Relaxed surfaces of TaNiP (Pnma)

Miller indices refer to the conventional cell with roughly a = 6.1 Å, b = 3.6 Å, c = 7.0 Å. A slab's termination, or an adsorbate's site, needn't be the most stable one. Unless it was free, the lattice is the bulk crystal's, which may come from another functional.

A (210) slab (20 Ni, 20 P and 20 Ta atoms), relaxed in r2SCAN:
60
Lattice="7.0588 0 0 0 9.365 0 0 0 25.6233" pbc="T T F"
P 6.164 2.393 7.418
P 4.424 7.076 7.418
Ta 4.838 4.561 7.944
Ta 5.751 9.244 7.944
Ni 3.956 1.896 8.121
Ni 6.632 6.579 8.121
Ni 0.483 4.049 8.312
Ni 3.047 8.732 8.312
P 2.635 3.575 8.629
P 0.895 8.258 8.629
Ta 1.176 1.425 8.727
Ta 2.353 6.107 8.727
P 4.318 0.459 9.782
P 6.27 5.142 9.782
Ta 5.877 2.547 10.029
Ta 4.712 7.229 10.029
Ni 3.949 4.569 10.42
Ni 6.639 9.251 10.42
Ni 3.038 2.108 10.634
Ni 0.491 6.791 10.634
Ta 1.185 4.103 10.977
Ta 2.344 8.786 10.977
P 0.889 1.551 11.22
P 2.641 6.234 11.22
P 4.403 3.153 12.087
P 6.185 7.836 12.087
Ta 4.693 0.584 12.336
Ta 5.895 5.267 12.336
Ni 6.58 2.608 12.691
Ni 4.009 7.29 12.691
Ni 0.479 0.097 12.933
Ni 3.05 4.78 12.933
Ta 2.366 2.121 13.287
Ta 1.163 6.803 13.287
P 0.874 4.234 13.536
P 2.656 8.917 13.536
P 6.17 1.154 14.403
P 4.418 5.837 14.403
Ta 4.715 3.285 14.647
Ta 5.874 7.967 14.647
Ni 4.021 0.597 14.99
Ni 6.568 5.279 14.99
Ni 0.42 2.819 15.204
Ni 3.11 7.502 15.204
Ta 1.182 0.158 15.594
Ta 2.347 4.841 15.594
P 2.741 2.246 15.841
P 0.788 6.929 15.841
Ta 5.882 1.281 16.897
Ta 4.706 5.963 16.897
P 6.164 3.812 16.994
P 4.424 8.495 16.994
Ni 4.012 3.339 17.311
Ni 6.576 8.021 17.311
Ni 3.103 0.809 17.503
Ni 0.426 5.491 17.503
Ta 1.308 2.827 17.679
Ta 2.221 7.509 17.679
P 0.895 0.312 18.205
P 2.635 4.995 18.205

A (112) slab (20 Ni, 20 P and 20 Ta atoms), relaxed in r2SCAN:
60
Lattice="7.0499 0 0 -3.4562 9.3586 0 0 0 25.3815" pbc="T T F"
P 1.939 4.582 7.503
P -0.806 6.945 7.512
Ni 0.496 8.734 7.635
Ta 3.902 6.143 7.941
P 2.616 8.285 7.947
Ni 1.359 2.409 8.038
Ta 5.817 1.439 8.158
Ni 3.959 3.48 8.177
P 3.275 1.354 8.268
Ta -0.535 4.404 8.294
Ta -2.094 9 8.416
Ni 1.259 6.544 8.623
Ni -1.114 6.799 9.794
P 0.234 2.563 9.89
P 4.621 4.917 9.928
Ta 2.113 4.335 10.084
Ta 0.659 8.929 10.208
Ni 6.719 0.445 10.445
Ni 2.222 1.592 10.455
Ta 4.758 2.405 10.508
Ta 3.258 7.081 10.524
P 0.796 6.412 10.848
P -1.834 8.75 10.861
Ni -0.475 4.51 10.99
Ni 4.046 4.883 12.074
P 5.454 0.575 12.239
P 2.836 2.965 12.201
Ta 0.354 2.322 12.444
Ta -1.167 6.915 12.555
Ni 1.43 7.777 12.61
Ta 2.964 0.426 12.827
Ni -3.089 8.923 12.771
Ta 1.443 5.019 12.937
P 3.393 6.766 13.142
P -1.039 4.376 13.18
Ni 4.801 2.459 13.307
Ni 2.271 2.831 14.392
P 1.001 0.929 14.534
P 0.175 7.95 14.52
Ta 5.588 0.26 14.857
Ta 4.089 4.936 14.874
Ni -0.425 5.75 14.927
Ni 2.128 6.896 14.937
Ta -2.319 7.771 15.174
Ta -0.317 3.007 15.297
P 4.226 2.425 15.453
P 1.563 4.778 15.492
Ni 2.911 0.542 15.587
Ni 0.538 0.797 16.758
Ta 0.435 7.7 16.965
Ta 2.331 2.937 17.088
P -1.478 5.988 17.113
Ni 4.888 3.862 17.205
Ta 3.03 5.902 17.223
Ni 0.438 4.933 17.344
Ta 4.944 1.199 17.44
P 2.775 8.414 17.435
Ni -2.156 7.966 17.747
P 2.603 0.396 17.87
P -0.142 2.759 17.878

A (013) slab (24 Ni, 24 P and 24 Ta atoms), relaxed in r2SCAN:
72
Lattice="6.0855 0 0 0 12.7998 0 0 0 25.7078" pbc="T T F"
Ta 0.203 3.904 7.727
P 1.344 6.169 7.67
Ta 2.839 10.304 7.727
P 1.698 12.569 7.67
Ni 2.148 1.974 7.939
Ni 0.895 8.374 7.939
P 4.383 2.267 8.038
P 4.745 8.667 8.038
Ni 5.222 6.385 8.138
Ni 3.906 12.785 8.138
Ta 3.148 4.484 8.463
Ta 5.98 10.884 8.463
Ta 0.123 0.921 9.331
Ta 2.92 7.321 9.331
P 1.343 3.188 9.714
P 1.7 9.588 9.714
Ni 0.912 5.484 9.855
Ni 2.131 11.884 9.855
Ni 5.143 3.411 10.043
Ni 3.985 9.811 10.043
P 4.749 5.659 10.124
P 4.379 12.059 10.124
Ta 3.192 1.558 10.401
Ta 5.936 7.958 10.401
Ta 2.91 4.364 11.371
Ta 0.133 10.764 11.371
P 1.317 0.27 11.625
P 1.726 6.669 11.625
Ni 0.92 2.494 11.793
Ni 2.123 8.894 11.793
Ni 5.184 0.474 11.953
Ni 3.944 6.874 11.953
P 4.759 2.702 12.13
P 4.369 9.102 12.13
Ta 5.944 5.019 12.364
Ta 3.184 11.419 12.364
Ta 2.901 1.381 13.344
Ta 0.141 7.781 13.344
P 1.716 3.698 13.578
P 1.327 10.098 13.578
Ni 2.141 5.926 13.755
Ni 0.901 12.326 13.755
Ni 3.963 3.906 13.915
Ni 5.166 10.306 13.915
P 4.359 6.13 14.083
P 4.769 12.53 14.083
Ta 5.953 2.036 14.337
Ta 3.175 8.435 14.337
Ta 0.149 4.842 15.307
Ta 2.894 11.241 15.307
P 1.706 0.741 15.584
P 1.337 7.14 15.584
Ni 2.1 2.989 15.665
Ni 0.943 9.389 15.665
Ni 3.955 0.916 15.853
Ni 5.173 7.316 15.853
P 4.386 3.212 15.994
P 4.742 9.612 15.994
Ta 3.166 5.479 16.377
Ta 5.962 11.879 16.377
Ta 0.105 1.916 17.245
Ta 2.937 8.316 17.245
Ni 2.179 0.015 17.57
Ni 0.864 6.414 17.57
P 1.34 4.133 17.67
P 1.702 10.533 17.67
Ni 5.19 4.426 17.769
Ni 3.938 10.826 17.769
P 4.387 0.231 18.037
Ta 3.246 2.496 17.981
P 4.741 6.63 18.037
Ta 5.882 8.896 17.981

A (012) slab (20 Ni, 20 P and 20 Ta atoms), relaxed in r2SCAN:
60
Lattice="6.0855 0 0 0 10.0248 0 0 0 26.7305" pbc="T T F"
P 1.684 6.156 7.684
Ni 2.186 8.3 7.708
P 4.418 8.768 7.669
Ta 3.165 0.971 7.783
Ni 3.913 6.493 8.127
Ta 2.881 3.942 8.165
Ni 0.946 2.226 8.704
P 4.858 2.507 8.67
Ta 5.96 4.748 8.825
P 1.254 9.987 8.821
Ta 0.091 7.661 9.137
Ni 5.222 0.306 9.283
Ni 2.105 6.018 9.983
Ta 3.197 8.571 10.019
P 4.344 6.228 10.22
P 1.711 3.759 10.301
Ta 2.934 1.465 10.426
Ni 3.973 4.014 10.594
Ni 0.934 9.756 11.113
Ta 5.948 2.265 11.263
P 1.31 7.543 11.476
P 4.772 10.017 11.484
Ta 0.114 5.226 11.679
Ni 5.169 7.803 11.749
Ni 2.101 3.468 12.488
Ta 3.17 6.058 12.521
P 1.707 1.234 12.747
P 4.358 3.709 12.75
Ta 2.9 8.964 12.947
Ni 3.95 1.494 13.047
Ni 0.907 7.225 13.684
Ta 5.943 9.78 13.784
P 1.315 5.01 13.981
P 4.75 7.485 13.984
Ta 0.127 2.662 14.209
Ni 5.143 5.251 14.242
Ni 2.127 0.916 14.981
Ta 3.157 3.493 15.052
P 1.729 8.727 15.247
P 4.353 1.176 15.254
Ta 2.906 6.454 15.468
Ni 3.977 8.988 15.618
Ni 0.93 4.705 16.137
Ta 5.976 7.255 16.305
P 4.754 4.96 16.429
P 1.301 2.491 16.51
Ta 0.154 0.148 16.711
Ni 5.148 2.701 16.747
Ni 2.179 8.414 17.447
Ta 3.134 1.058 17.593
Ta 2.918 3.972 17.905
P 4.296 8.757 17.909
Ni 3.989 6.493 18.027
P 1.815 6.213 18.061
Ni 0.87 2.226 18.604
Ta 5.924 4.778 18.566
Ta 0.122 7.748 18.948
Ni 5.229 0.419 19.022
P 4.727 2.563 19.047
P 1.375 9.976 19.061
